Relaxed surfaces of ZrC3Nb2 (P-3m1)

Miller indices refer to the conventional cell with roughly a = 3.2 Å, c = 7.9 Å. A slab's termination, or an adsorbate's site, needn't be the most stable one. Unless it was free, the lattice is the bulk crystal's, which may come from another functional.

A (01-12) slab (15 C, 10 Nb and 5 Zr atoms), relaxed in r2SCAN:
30
Lattice="3.2228 0 0 0 9.6488 0 0 0 24.1889" pbc="T T F"
C 1.611 1.689 7.511
C 1.611 4.824 7.532
C 1.611 7.97 7.537
Zr 0 9.631 7.558
Nb 0 3.258 7.688
Nb 0 6.393 7.726
C 0 3.263 9.748
Nb 1.611 4.897 9.834
C 0 6.436 9.805
Nb 1.611 7.994 9.83
C 0 9.578 9.802
Zr 1.611 1.558 9.866
Nb 0 6.489 12.003
C 1.611 1.565 12.123
Zr 0 3.229 12.094
C 1.611 4.894 12.066
C 1.611 8.054 12.094
Nb 0 9.618 12.186
Zr 1.611 4.901 14.323
C 0 0.023 14.384
Nb 1.611 1.561 14.355
C 0 3.195 14.441
C 0 6.529 14.386
Nb 1.611 8.113 14.359
Nb 0 0.065 16.463
Nb 0 3.201 16.501
Zr 0 6.476 16.631
C 1.611 1.635 16.657
C 1.611 4.769 16.678
C 1.611 8.138 16.652
